Relaxed crystal structures

ZrGa2Al2C4 (P-3m1), relaxed in r2SCAN:
{"group": "P-3m1", "cell": {"a": 3.339, "c": 22.675}, "sites": [["Zr", "2d", "1/3", "2/3", 0.0595], ["Al", "2c", 0, 0, 0.1603], ["Ga", "2c", 0, 0, 0.3527], ["Al", "2d", "1/3", "2/3", 0.5437], ["Ga", "2d", "1/3", "2/3", 0.739], ["C", "1a", 0, 0, 0], ["C", "1b", 0, 0, 0.5], ["C", "2c", 0, 0, 0.248], ["C", "2d", "1/3", "2/3", 0.6292], ["C", "2d", "1/3", "2/3", 0.8772]]}
